Relaxed point defects in Cd7ZnTe8 (F-43m)

Each is one defect in a periodic cell, named by the atoms that it adds and removes. Nearby atoms may have rearranged, and its site needn't be the most stable one. Unless it was free, the lattice is the bulk crystal's, which may come from another functional.

Bi in place of one Te atom (BiCd56Te63Zn8, charge -1), relaxed in r2SCAN+rVV10:
128
Lattice="-12.9239 0 12.9239 0 12.9239 12.9239 -12.9239 12.9239 0" pbc="T T T"
Cd -12.923 12.924 0.002
Te -1.616 1.62 1.623
Te -4.844 4.848 1.613
Te -8.078 8.082 1.615
Te -11.305 11.311 1.621
Te -4.842 1.615 4.847
Te -1.602 4.848 4.848
Te -11.31 8.082 4.847
Te -8.076 11.323 4.847
Te -8.009 4.916 4.917
Te -4.912 8.012 4.912
Te -14.475 11.372 4.915
Te -11.392 14.453 4.932
Zn -6.461 6.466 6.466
Cd -9.691 9.703 6.477
Zn -12.933 12.917 6.456
Cd -16.143 16.156 6.477
Te -4.914 4.914 8.01
Te -8.014 8.014 8.013
Te -11.383 11.381 8.01
Te -14.47 14.469 8.012
Te -8.076 1.614 8.081
Te -11.312 4.85 8.079
Te -14.547 8.081 8.082
Te -1.616 8.075 8.076
Te -17.767 11.304 8.08
Te -4.852 11.311 8.073
Te -8.098 14.533 8.087
Te -11.32 17.754 8.088
Cd -9.691 6.475 9.703
Cd -12.902 9.689 9.689
Cd -6.474 9.696 9.697
Cd -16.154 12.941 9.689
Cd -9.681 12.902 9.689
Cd -19.368 16.156 9.703
Cd -12.941 16.162 9.69
Cd -16.152 19.371 9.697
Te -11.303 1.622 11.311
Te -8.076 4.848 11.321
Te -17.765 8.08 11.302
Te -4.851 8.074 11.31
Te -14.538 11.309 11.307
Te -1.62 11.306 11.31
Te -11.307 14.54 11.299
Te -8.079 17.771 11.294
Te -14.473 4.913 11.378
Te -11.384 8.01 11.376
Te -20.937 11.376 11.379
Te -8.008 11.378 11.377
Te -17.836 14.464 11.374
Te -4.921 14.467 11.379
Te -14.468 17.843 11.376
Te -11.381 20.93 11.378
Zn -12.929 6.456 12.92
Cd -16.155 9.689 12.942
Cd -9.686 9.691 12.899
Zn -19.392 12.921 12.918
Cd -12.918 12.926 12.922
Zn -6.461 12.916 12.927
Cd -16.15 16.156 12.895
Cd -9.691 16.156 12.931
Zn -12.933 19.393 12.927
Cd -16.16 22.611 12.947
Cd -22.616 16.156 12.972
Cd -19.386 19.386 12.958
Te -11.393 4.931 14.46
Te -14.47 8.013 14.468
Te -8.101 8.09 14.528
Te -11.311 11.305 14.534
Te -17.838 11.38 14.463
Te -4.924 11.37 14.479
Te -20.916 14.459 14.459
Te -14.542 14.538 14.536
Te -8.014 14.469 14.471
Te -17.752 17.749 14.52
Te -11.383 17.838 14.468
Te -14.482 20.928 14.482
Cd -16.144 6.475 16.157
Cd -19.368 9.703 16.157
Cd -12.942 9.692 16.16
Cd -16.146 12.894 16.157
Cd -9.692 12.929 16.158
Cd -22.615 12.97 16.155
Cd -25.799 16.151 16.157
Cd -19.434 16.179 16.184
Cd -12.916 16.156 16.158
Cd -6.477 16.15 16.152
Cd -22.586 19.32 16.188
Cd -16.192 19.399 16.156
Cd -9.696 19.367 16.152
Cd -19.369 22.579 16.156
Cd -12.947 22.618 16.15
Cd -16.153 25.819 16.15
Te -17.752 14.523 17.747
Te -11.318 8.09 17.751
Te -8.079 11.294 17.77
Te -14.467 11.374 17.844
Te -11.381 14.47 17.838
Bi -20.922 17.835 17.846
Te -14.556 17.77 17.769
Te -17.827 20.945 17.858
Cd -22.59 16.182 19.317
Cd -16.152 9.695 19.373
Zn -12.929 12.923 19.394
Cd -19.384 12.956 19.387
Cd -16.184 16.149 19.403
Cd -9.696 16.15 19.37
Cd -25.817 19.388 19.388
Zn -19.415 19.368 19.379
Cd -12.937 19.382 19.383
Cd -22.621 22.588 19.404
Cd -16.156 22.613 19.357
Cd -19.388 25.836 19.383
Te -11.376 11.375 20.931
Te -14.478 14.476 20.933
Te -17.83 17.848 20.948
Te -20.927 20.952 20.958
Cd -16.159 12.94 22.616
Cd -19.367 16.145 22.594
Cd -12.946 16.15 22.62
Cd -22.625 19.401 22.594
Cd -16.152 19.351 22.618
Cd -25.829 22.613 22.615
Cd -19.41 22.621 22.623
Cd -22.621 25.823 22.62
Cd -16.153 16.146 25.824
Cd -19.389 19.382 25.838
Cd -22.624 22.617 25.825

Bi in place of one Te atom (BiCd56Te63Zn8, atomic moments summing to 0.7 μB), relaxed in r2SCAN+rVV10:
128
Lattice="-12.9239 0 12.9239 0 12.9239 12.9239 -12.9239 12.9239 0" pbc="T T T"
Cd -6.46 6.461 0.001
Te -1.614 1.618 1.617
Te -4.846 4.847 1.616
Te -8.079 8.079 1.617
Te -11.316 11.304 1.609
Cd -9.72 12.929 3.25
Te -4.844 1.616 4.846
Te -1.609 4.846 4.847
Te -11.307 8.08 4.846
Te -8.076 11.314 4.847
Te -8.008 4.916 4.916
Te -4.911 8.013 4.907
Te -14.468 11.382 4.912
Te -11.404 14.449 4.925
Cd -12.929 6.465 6.468
Zn -6.464 6.469 6.456
Cd -16.135 9.709 6.456
Cd -9.696 9.697 6.482
Zn -12.94 12.914 6.471
Cd -16.151 16.151 6.477
Te -4.917 4.917 7.998
Te -8.013 8.013 8.006
Te -11.386 11.379 8.013
Te -14.475 14.478 8.02
Te -8.08 1.616 8.077
Te -11.309 4.845 8.075
Te -14.541 8.083 8.089
Te -1.6 8.074 8.06
Te -17.768 11.315 8.088
Te -4.842 11.316 8.059
Te -8.079 14.505 8.135
Te -11.281 17.745 8.061
Cd -16.144 6.438 9.713
Cd -9.693 6.474 9.692
Cd -19.394 9.698 9.713
Cd -12.904 9.689 9.7
Cd -6.478 9.7 9.678
Cd -16.152 12.938 9.703
Cd -9.705 12.876 9.724
Cd -19.37 16.156 9.685
Cd -12.938 16.151 9.701
Cd -16.149 19.363 9.672
Te -11.323 1.602 11.273
Te -8.076 4.845 11.308
Te -17.758 8.089 11.322
Te -4.829 8.088 11.28
Te -14.541 11.31 11.319
Te -1.616 11.307 11.299
Te -11.317 14.541 11.324
Te -8.078 17.772 11.312
Te -14.468 4.909 11.377
Te -11.377 8.009 11.374
Te -20.942 11.38 11.376
Te -7.991 11.376 11.381
Te -17.843 14.482 11.38
Te -4.906 14.473 11.377
Te -14.48 17.848 11.385
Te -11.377 20.935 11.37
Cd -9.729 3.229 12.909
Zn -12.94 6.464 12.908
Cd -6.464 6.488 12.899
Cd -9.704 9.71 12.885
Zn -19.383 12.909 12.906
Cd -12.933 12.919 12.945
Zn -6.454 12.928 12.927
Cd -0.005 12.922 12.92
Cd -16.166 16.151 12.917
Cd -9.689 16.154 12.947
Zn -12.922 19.394 12.93
Cd -16.156 22.618 12.94
Cd -16.149 9.694 12.965
Te -11.406 4.914 14.434
Te -20.989 14.434 14.422
Te -14.465 8.011 14.48
Te -8.068 8.125 14.494
Te -11.314 11.306 14.55
Te -17.846 11.391 14.477
Te -4.913 11.379 14.469
Te -8.008 14.474 14.475
Te -11.378 17.844 14.47
Te -14.476 20.935 14.47
Te -14.557 14.551 14.556
Te -17.797 17.8 14.556
Cd -19.462 16.1 16.063
Cd -22.552 19.312 16.058
Cd -16.15 6.47 16.155
Cd -19.372 9.691 16.156
Cd -12.926 9.67 16.176
Cd -16.178 12.915 16.173
Cd -9.688 12.932 16.156
Cd -25.819 16.147 16.158
Cd -12.902 16.158 16.158
Cd -6.478 16.153 16.158
Cd -16.15 19.417 16.178
Cd -9.692 19.363 16.158
Cd -19.361 22.608 16.16
Cd -12.943 22.613 16.157
Cd -16.154 25.824 16.153
Te -11.267 8.038 17.733
Te -8.078 11.303 17.772
Te -14.477 11.38 17.829
Te -11.374 14.474 17.833
Te -17.809 14.587 17.76
Te -14.538 17.77 17.771
Te -17.807 20.969 17.849
Bi -20.948 17.908 17.891
Cd -22.566 16.074 19.349
Cd -16.152 9.689 19.364
Cd -19.396 12.942 19.39
Zn -12.931 12.925 19.371
Cd -16.171 16.168 19.412
Cd -9.694 16.151 19.367
Cd -25.818 19.378 19.375
Zn -19.349 19.423 19.413
Cd -22.618 22.59 19.394
Cd -19.385 25.841 19.387
Te -11.384 11.372 20.905
Te -14.482 14.469 20.914
Te -17.821 17.857 20.959
Te -20.926 20.956 20.96
Cd -16.157 12.938 22.612
Cd -19.358 16.157 22.617
Cd -12.958 16.151 22.6
Cd -22.614 19.397 22.614
Cd -25.827 22.617 22.609
Cd -22.622 25.81 22.598
Cd -16.153 16.15 25.832
Cd -22.619 22.611 25.833

Ge in place of one Te atom (Cd28GeTe31Zn4, charge +2), loosely relaxed in r2SCAN+rVV10:
64
Lattice="0 12.9239 0 -12.9239 0 0 0 0 12.9239" pbc="T T T"
Cd -6.457 6.357 0.001
Zn -0.029 6.422 0.01
Cd -3.15 3.143 0.058
Cd -9.657 9.566 0.102
Cd -9.674 3.261 0.155
Cd -3.531 9.428 0.297
Te -1.471 1.322 1.363
Te -8.026 1.507 1.567
Te -4.795 4.783 1.629
Te -11.453 4.872 1.593
Te -1.526 8.028 1.573
Te -11.314 11.253 1.61
Te -4.969 11.401 1.587
Te -8.006 7.989 1.696
Cd -0.093 3.081 3.129
Cd -9.767 0.038 3.221
Cd -3.171 0.047 3.164
Cd -6.495 3.235 3.233
Cd -9.74 6.424 3.259
Cd -3.238 6.472 3.259
Cd -6.455 9.689 3.332
Cd -0.016 9.733 3.279
Te -4.857 1.577 4.806
Te -1.565 4.853 4.823
Te -11.428 1.55 4.92
Te -8.013 4.914 4.928
Te -11.396 8.033 4.885
Te -8.179 11.303 4.872
Te -1.618 11.367 4.92
Te -4.901 7.986 4.988
Cd -3.373 3.378 6.326
Cd -9.703 3.233 6.417
Cd -9.655 9.534 6.442
Cd -6.454 12.866 6.431
Zn -0.031 12.893 6.38
Zn -6.479 6.443 6.501
Cd -3.155 9.611 6.501
Cd -0.102 6.526 6.605
Te -1.601 1.695 7.905
Te -8.011 1.653 8.035
Te -11.317 4.84 8.071
Te -4.91 4.947 8.066
Te -8.008 7.991 8.076
Te -4.853 11.23 8.092
Te -11.453 11.344 8.091
Te -1.49 8.296 8.336
Cd -3.589 0.377 9.368
Cd -9.589 0.055 9.645
Cd -6.441 3.259 9.742
Cd -0.002 3.331 9.748
Cd -9.756 6.498 9.696
Cd -3.156 6.496 9.658
Cd -6.538 9.731 9.759
Ge -0.154 12.772 9.853
Cd -0.181 9.935 10.352
Te -8.171 4.811 11.315
Te -4.885 8.04 11.28
Te -11.404 1.49 11.373
Te -1.603 4.907 11.417
Te -8.121 11.334 11.413
Te -4.954 1.53 11.463
Te -11.395 7.979 11.461
Cd -0.232 12.175 12.628
Zn -6.553 12.851 12.892

Ge in place of one Te atom (Cd28GeTe31Zn4, charge +1, atomic moments summing to 0.5 μB), relaxed in r2SCAN+rVV10:
64
Lattice="0 12.9239 0 -12.9239 0 0 0 0 12.9239" pbc="T T T"
Cd -3.23 9.719 0.021
Cd -9.843 3.393 0.061
Te -4.727 4.947 1.529
Te -11.582 5.027 1.52
Te -1.595 1.61 1.604
Te -8.069 8.09 1.576
Te -1.548 8.09 1.556
Te -11.276 11.333 1.618
Te -4.91 11.375 1.608
Te -8.429 2.17 2.209
Cd -9.546 6.279 3.091
Cd -12.913 3.234 3.247
Cd -3.143 6.512 3.242
Cd -6.537 9.713 3.231
Cd -3.136 12.903 3.239
Cd -6.053 3.38 3.33
Cd -12.822 9.651 3.251
Cd -9.873 0.041 3.403
Ge -8.554 4.122 4.157
Te -11.155 7.969 4.768
Te -4.745 1.566 4.927
Te -1.587 4.885 4.877
Te -4.935 8.02 4.872
Te -1.534 11.291 4.904
Te -8.09 11.356 4.855
Te -11.621 1.478 5.041
Cd -9.628 3.102 6.275
Cd -9.722 9.711 6.418
Cd -3.215 9.667 6.434
Cd -3.128 3.242 6.501
Cd -12.806 6.474 6.457
Cd -6.448 12.908 6.496
Zn -0.122 12.83 6.557
Zn -6.103 6.849 6.859
Te -11.184 4.779 7.988
Te -4.922 4.865 8.029
Te -8.071 8.033 8.045
Te -1.579 8.053 8.043
Te -11.381 11.345 8.023
Te -1.544 1.55 8.093
Te -8.079 1.6 8.069
Te -4.818 11.285 8.083
Cd -9.708 0.008 9.655
Cd -3.235 0.023 9.707
Cd -12.822 3.244 9.66
Cd -6.539 3.235 9.704
Cd -9.723 6.42 9.716
Cd -3.198 6.442 9.658
Cd -12.916 9.682 9.689
Cd -6.48 9.705 9.689
Te -11.257 1.616 11.344
Te -1.52 4.91 11.303
Te -4.806 8.099 11.269
Te -1.618 11.309 11.307
Te -4.916 1.601 11.375
Te -8.09 4.849 11.362
Te -11.393 8.005 11.365
Te -8.049 11.367 11.366
Zn -6.109 12.577 12.582
Cd -3.136 3.238 12.878
Cd -6.441 6.52 12.875
Zn -0.112 6.54 12.871
Cd -9.722 9.673 12.912
Cd -12.906 12.918 12.907

Ge in place of one Te atom (Cd28GeTe31Zn4, charge +4), relaxed in r2SCAN+rVV10:
64
Lattice="0 12.9239 0 -12.9239 0 0 0 0 12.9239" pbc="T T T"
Cd -3.307 3.287 0
Cd -6.515 6.418 0.045
Zn -0.059 6.417 0.036
Cd -9.653 9.63 0.011
Zn -6.523 12.88 0.038
Cd -9.569 3.355 0.203
Cd -12.567 0.369 0.416
Cd -3.612 9.324 0.403
Te -8.057 1.483 1.591
Te -1.725 1.621 1.615
Te -11.448 4.877 1.581
Te -1.554 7.955 1.611
Te -11.331 11.204 1.618
Te -4.972 11.388 1.61
Te -4.905 4.818 1.673
Te -8.113 8.031 1.671
Cd -0.045 3.186 3.243
Cd -9.762 12.888 3.244
Cd -6.516 3.184 3.27
Cd -9.743 6.412 3.266
Cd -3.276 6.432 3.28
Cd -6.49 9.652 3.276
Cd -0.068 9.677 3.265
Cd -3.236 12.87 3.258
Te -11.403 1.537 4.909
Te -4.878 1.531 4.876
Te -1.606 4.827 4.876
Te -8.027 4.904 4.921
Te -4.977 7.951 4.942
Te -11.386 8.051 4.875
Te -8.113 11.316 4.856
Te -1.597 11.331 4.918
Cd -3.506 3.452 6.283
Cd -9.513 9.468 6.322
Zn -0.026 12.88 6.293
Cd -9.717 3.243 6.394
Cd -3.294 9.663 6.369
Zn -6.51 6.426 6.497
Cd -0.077 6.477 6.518
Cd -6.497 12.866 6.503
Te -8.072 1.663 8.031
Te -11.303 4.867 8.039
Te -11.364 11.452 8.022
Te -1.429 1.469 8.101
Te -4.979 4.917 8.099
Te -8.026 7.948 8.091
Te -1.729 8.097 8.101
Te -4.885 11.208 8.09
Cd -3.69 0.369 9.362
Cd -12.543 9.267 9.355
Cd -6.488 3.205 9.748
Cd -0.034 3.461 9.707
Cd -3.243 6.415 9.734
Cd -9.749 6.452 9.738
Cd -6.529 9.666 9.741
Cd -9.443 12.894 9.689
Ge -0.134 12.701 9.911
Te -11.305 1.608 11.181
Te -8.122 4.827 11.313
Te -4.908 8.016 11.304
Te -1.607 4.917 11.436
Te -8.015 11.321 11.44
Te -4.975 1.537 11.47
Te -11.404 7.971 11.472

Ge in place of one Te atom (Cd56GeTe63Zn8, charge -2), relaxed in r2SCAN+rVV10:
128
Lattice="-12.9239 0 12.9239 0 12.9239 12.9239 -12.9239 12.9239 0" pbc="T T T"
Cd -12.921 12.928 0.006
Te -1.609 1.63 1.627
Te -4.846 4.85 1.612
Te -8.075 8.08 1.615
Te -11.298 11.318 1.625
Te -4.845 1.615 4.846
Te -1.595 4.847 4.844
Te -11.308 8.078 4.847
Te -8.076 11.328 4.845
Te -8.01 4.915 4.915
Te -4.913 8.011 4.908
Te -14.468 11.38 4.916
Te -11.356 14.493 4.957
Zn -12.909 12.943 6.437
Zn -6.46 6.468 6.464
Cd -9.688 9.709 6.473
Cd -16.14 16.16 6.471
Te -4.917 4.914 8.007
Te -8.015 8.011 8.011
Te -11.381 11.385 8.008
Te -14.473 14.472 8.011
Te -8.079 1.615 8.078
Te -11.311 4.848 8.077
Te -14.551 8.081 8.081
Te -1.616 8.075 8.074
Te -17.768 11.299 8.076
Te -4.856 11.314 8.071
Te -8.129 14.559 8.057
Te -11.303 17.728 8.063
Cd -9.689 6.469 9.71
Cd -12.9 9.687 9.682
Cd -6.473 9.694 9.7
Cd -16.158 12.938 9.682
Cd -9.667 12.913 9.679
Cd -19.375 16.158 9.708
Cd -12.933 16.171 9.684
Cd -16.154 19.371 9.699
Te -11.297 1.627 11.318
Te -8.079 4.845 11.328
Te -17.764 8.08 11.295
Te -4.856 8.07 11.315
Te -14.54 11.307 11.303
Te -1.616 11.31 11.311
Te -11.31 14.537 11.302
Te -8.078 17.769 11.285
Te -14.469 4.915 11.381
Te -11.383 8.012 11.375
Te -20.935 11.379 11.381
Te -8.009 11.38 11.377
Te -17.837 14.463 11.37
Te -4.923 14.476 11.373
Te -14.469 17.844 11.378
Te -11.376 20.929 11.376
Zn -12.909 6.438 12.94
Cd -16.158 9.685 12.939
Cd -9.674 9.681 12.91
Zn -19.409 12.939 12.937
Cd -12.921 12.924 12.921
Zn -6.458 12.919 12.919
Cd -16.162 16.164 12.906
Cd -9.688 16.158 12.923
Zn -12.932 19.395 12.922
Cd -16.16 22.611 12.945
Cd -22.617 16.154 13.007
Cd -19.387 19.384 12.99
Te -11.352 4.965 14.493
Te -14.472 8.015 14.465
Te -11.315 11.305 14.533
Te -17.834 11.379 14.459
Te -4.924 11.377 14.473
Te -20.888 14.492 14.491
Te -14.541 14.534 14.535
Te -8.017 14.471 14.471
Te -17.781 17.718 14.544
Te -11.382 17.834 14.468
Te -14.476 20.929 14.478
Te -8.13 8.062 14.553
Cd -6.477 16.149 16.15
Cd -16.214 19.393 16.142
Cd -9.697 19.365 16.149
Cd -19.371 22.556 16.14
Cd -12.945 22.62 16.147
Cd -16.149 25.82 16.145
Cd -16.137 6.47 16.158
Cd -19.371 9.709 16.157
Cd -12.935 9.682 16.173
Cd -16.161 12.904 16.172
Cd -9.69 12.918 16.159
Cd -22.614 13.001 16.155
Cd -25.763 16.155 16.152
Cd -12.924 16.156 16.161
Cd -19.583 16.327 16.34
Cd -22.431 19.173 16.346
Te -11.298 8.063 17.722
Te -17.78 14.546 17.72
Te -8.081 11.285 17.768
Te -14.469 11.377 17.843
Te -11.38 14.468 17.834
Te -14.562 17.767 17.769
Ge -20.9 17.852 17.859
Te -17.851 20.921 17.854
Cd -22.437 16.344 19.175
Zn -19.557 19.232 19.237
Cd -16.169 22.597 19.332
Cd -16.152 9.697 19.375
Zn -12.933 12.921 19.396
Cd -19.384 12.983 19.391
Cd -16.211 16.138 19.402
Cd -9.699 16.147 19.369
Cd -25.793 19.392 19.389
Cd -12.945 19.379 19.381
Cd -22.636 22.563 19.4
Cd -19.393 25.827 19.379
Te -11.378 11.378 20.927
Te -14.478 14.478 20.931
Te -17.856 17.859 20.916
Te -20.926 20.935 20.934
Cd -16.159 12.94 22.616
Cd -19.369 16.139 22.56
Cd -12.947 16.145 22.624
Cd -16.168 19.323 22.6
Cd -22.633 19.398 22.566
Cd -25.829 22.613 22.616
Cd -19.432 22.605 22.606
Cd -22.626 25.821 22.623
Cd -16.151 16.143 25.823
Cd -19.39 19.381 25.827
Cd -22.626 22.619 25.826

Ge in place of one Te atom (Cd56GeTe63Zn8, charge -1, atomic moments summing to 0.5 μB), loosely relaxed in r2SCAN+rVV10:
128
Lattice="-12.9239 0 12.9239 0 12.9239 12.9239 -12.9239 12.9239 0" pbc="T T T"
Te -1.588 1.637 1.639
Te -4.847 4.848 1.617
Te -8.08 8.076 1.62
Te -11.315 11.301 1.61
Cd -9.734 12.938 3.257
Te -4.846 1.614 4.847
Te -11.308 8.078 4.848
Te -1.586 4.849 4.855
Te -8.008 4.919 4.915
Te -4.909 8.014 4.901
Te -8.075 11.326 4.854
Te -14.464 11.389 4.919
Te -11.345 14.496 4.967
Zn -6.459 6.481 6.45
Cd -16.15 9.703 6.452
Cd -9.697 9.708 6.48
Zn -12.916 12.948 6.451
Cd -16.138 16.153 6.469
Te -4.918 4.918 7.985
Te -8.015 8.014 8
Te -1.563 8.054 8.03
Te -4.837 11.321 8.033
Te -11.402 11.371 8.014
Te -14.479 14.474 8.024
Te -11.24 17.672 8.023
Te -8.077 1.616 8.077
Te -11.31 4.849 8.075
Te -14.559 8.069 8.093
Te -17.776 11.311 8.094
Te -8.091 14.474 8.157
Cd -16.114 19.348 9.646
Cd -6.449 3.244 9.691
Cd -9.68 6.464 9.699
Cd -12.92 9.676 9.699
Cd -6.48 9.717 9.657
Cd -16.165 12.941 9.71
Cd -12.934 16.167 9.696
Cd -9.729 12.846 9.753
Te -11.33 1.598 11.249
Te -4.804 8.101 11.234
Te -8.071 4.85 11.322
Te -17.758 8.09 11.321
Te -14.549 11.306 11.324
Te -1.611 11.309 11.297
Te -11.334 14.53 11.336
Te -8.08 17.771 11.298
Te -14.451 4.913 11.398
Te -11.376 8.008 11.372
Te -20.941 11.397 11.391
Te -7.987 11.367 11.401
Te -17.848 14.489 11.391
Te -4.898 14.482 11.374
Te -14.485 17.837 11.398
Te -11.373 20.927 11.36
Cd -12.927 0.008 12.923
Cd -16.143 3.224 12.92
Cd -9.767 3.228 12.907
Cd -6.422 6.523 12.882
Cd -9.718 9.704 12.909
Zn -6.439 12.938 12.924
Zn -19.406 12.952 12.942
Cd -9.684 16.149 12.933
Zn -12.928 19.404 12.921
Cd -16.156 22.617 12.936
Zn -12.899 6.449 12.951
Cd -16.157 9.695 12.981
Cd -12.959 12.924 12.968
Cd -16.208 16.181 12.964
Te -11.333 4.957 14.488
Te -14.462 8.01 14.487
Te -8.061 8.115 14.494
Te -17.858 11.403 14.48
Te -4.903 11.39 14.468
Te -21.007 14.474 14.451
Te -8.008 14.471 14.476
Te -11.383 17.837 14.459
Te -14.484 20.93 14.475
Te -11.329 11.302 14.563
Te -14.581 14.554 14.575
Te -17.861 17.787 14.593
Cd -16.136 6.456 16.161
Cd -12.895 9.627 16.217
Cd -19.381 9.701 16.159
Cd -16.224 12.944 16.21
Cd -9.678 12.916 16.16
Cd -6.48 16.149 16.158
Cd -25.764 16.168 16.167
Cd -12.911 16.165 16.162
Cd -19.738 16.307 16.189
Cd -22.24 19.122 16.157
Cd -16.183 19.407 16.171
Cd -9.702 19.354 16.152
Cd -19.351 22.6 16.152
Cd -12.946 22.611 16.159
Cd -16.144 25.833 16.152
Te -11.182 7.956 17.663
Te -17.89 14.658 17.698
Te -8.081 11.282 17.778
Te -14.475 11.383 17.815
Te -11.371 14.474 17.828
Te -14.558 17.768 17.775
Te -17.838 20.949 17.863
Ge -20.922 17.919 17.997
Cd -22.329 16.155 19.244
Zn -19.507 19.341 19.302
Cd -16.132 9.681 19.36
Zn -12.945 12.927 19.365
Cd -19.376 12.988 19.374
Cd -9.695 16.149 19.368
Cd -16.234 16.16 19.396
Cd -25.728 19.37 19.363
Cd -12.941 19.387 19.387
Cd -22.653 22.541 19.375
Cd -19.392 25.831 19.381
Te -11.391 11.364 20.884
Te -14.508 14.481 20.89
Te -17.862 17.878 20.931
Te -20.939 20.957 20.957
Cd -16.155 12.931 22.606
Cd -19.357 16.156 22.592
Cd -12.977 16.151 22.584
Cd -16.162 19.325 22.64
Cd -22.64 19.37 22.57
Cd -25.828 22.613 22.602
Cd -19.421 22.619 22.642
Cd -22.624 25.79 22.579
Cd -19.387 19.385 25.834
Cd -22.618 22.606 25.827

Si in place of one Te atom (Cd28SiTe31Zn4), relaxed in r2SCAN+rVV10:
64
Lattice="0 12.9239 0 -12.9239 0 0 0 0 12.9239" pbc="T T T"
Zn -6.477 0.026 0.02
Cd -9.695 3.22 0.02
Zn -0.038 6.448 0.036
Cd -12.881 12.877 0.007
Cd -6.473 6.274 0.276
Te -1.572 8.015 1.525
Te -1.691 1.478 1.569
Te -7.97 1.593 1.558
Te -4.622 4.687 1.616
Te -11.5 4.801 1.552
Te -5.079 11.242 1.563
Te -11.247 11.279 1.673
Te -7.992 7.2 2.539
Cd -9.628 0.08 3.244
Cd -0.1 3.079 3.213
Cd -0.036 9.647 3.219
Cd -3.358 12.82 3.201
Cd -6.523 3.372 3.286
Cd -3.173 6.444 3.259
Cd -6.435 9.496 3.394
Cd -10.215 5.824 3.844
Si -7.595 5.352 4.484
Te -4.88 1.614 4.809
Te -8.078 11.277 4.841
Te -11.309 1.618 4.915
Te -1.574 4.81 4.892
Te -1.496 11.444 4.866
Te -4.695 8.035 5.036
Te -11.444 8.072 4.974
Cd -9.556 3.774 5.877
Zn -6.518 6.484 6.301
Zn -12.884 0.066 6.434
Cd -6.512 0.059 6.462
Cd -3.288 3.241 6.466
Cd -9.701 9.696 6.49
Cd -3.116 9.832 6.496
Cd -0.115 6.474 6.643
Te -8.165 1.931 7.766
Te -1.548 1.569 7.983
Te -11.214 4.84 8.006
Te -4.97 4.958 7.971
Te -7.978 8.026 7.978
Te -11.384 11.408 8.004
Te -4.874 11.355 8.08
Te -1.711 8.118 8.227
Cd -9.671 0.234 9.448
Cd -12.878 3.248 9.613
Cd -6.492 3.252 9.63
Cd -9.622 6.471 9.644
Cd -3.21 0.039 9.676
Cd -12.873 9.697 9.714
Cd -6.447 9.667 9.684
Cd -3.386 6.453 9.775
Te -7.991 11.543 11.196
Te -4.959 1.543 11.325
Te -11.311 1.609 11.291
Te -1.506 4.937 11.291
Te -1.63 11.294 11.317
Te -8.07 4.859 11.354
Te -11.342 7.951 11.386
Te -5.029 8.017 11.474
Cd -9.96 10.087 12.474
Cd -3.127 3.161 12.754
Cd -3.288 9.692 12.918

Si in place of one Te atom (Cd28SiTe31Zn4, charge +2), relaxed in r2SCAN+rVV10:
64
Lattice="0 12.9239 0 -12.9239 0 0 0 0 12.9239" pbc="T T T"
Cd -9.805 3.144 0.005
Zn -0.043 6.486 0.041
Cd -9.584 9.723 0.046
Cd -6.689 6.178 0.296
Cd -12.638 0.229 0.397
Te -1.661 8.211 1.264
Te -7.979 1.532 1.482
Te -4.839 11.341 1.479
Te -1.697 1.634 1.647
Te -11.399 4.932 1.552
Te -4.797 4.736 1.735
Te -11.243 11.235 1.748
Te -8.098 8.088 1.76
Cd -3.199 6.662 3.029
Cd -0.004 3.253 3.241
Cd -6.32 9.696 3.224
Cd -0.204 9.681 3.151
Cd -3.237 12.844 3.245
Cd -6.501 3.136 3.29
Cd -9.758 6.463 3.302
Cd -9.508 12.912 3.284
Te -1.669 4.981 4.749
Te -11.301 1.56 4.85
Te -11.406 8.198 4.838
Te -4.832 1.538 4.903
Te -8.02 4.9 4.91
Te -4.857 7.975 4.925
Te -7.862 11.336 4.946
Te -1.556 11.372 4.966
Cd -12.665 6.223 6.25
Zn -12.885 0.061 6.367
Cd -3.31 3.368 6.352
Zn -6.456 6.436 6.431
Cd -9.647 9.764 6.391
Cd -3.362 9.801 6.412
Cd -9.675 3.232 6.469
Cd -6.369 0.064 6.693
Te -1.419 1.795 7.762
Te -8.095 7.956 7.907
Te -11.262 11.527 7.949
Te -4.865 4.992 8.017
Te -8.036 1.704 8.175
Te -11.262 4.882 8.17
Te -4.859 11.144 8.423
Te -1.879 8.679 8.667
Cd -12.273 9.517 9.486
Cd -2.503 0.22 9.707
Cd -6.235 3.223 9.743
Cd -0.056 3.31 9.704
Cd -9.575 0.002 9.758
Cd -9.539 6.447 9.779
Cd -6.667 9.435 9.792
Cd -3.339 6.496 9.859
Si -2.766 10.687 10.146
Te -11.43 1.528 11.241
Te -4.693 1.397 11.267
Te -8.082 4.655 11.338
Te -1.555 4.95 11.396
Te -7.959 11.371 11.416
Te -5.204 7.775 11.478
Te -11.246 7.963 11.489
Cd -3.46 9.769 12.47
Cd -3.28 3.246 12.838
Zn -6.348 0.019 12.9
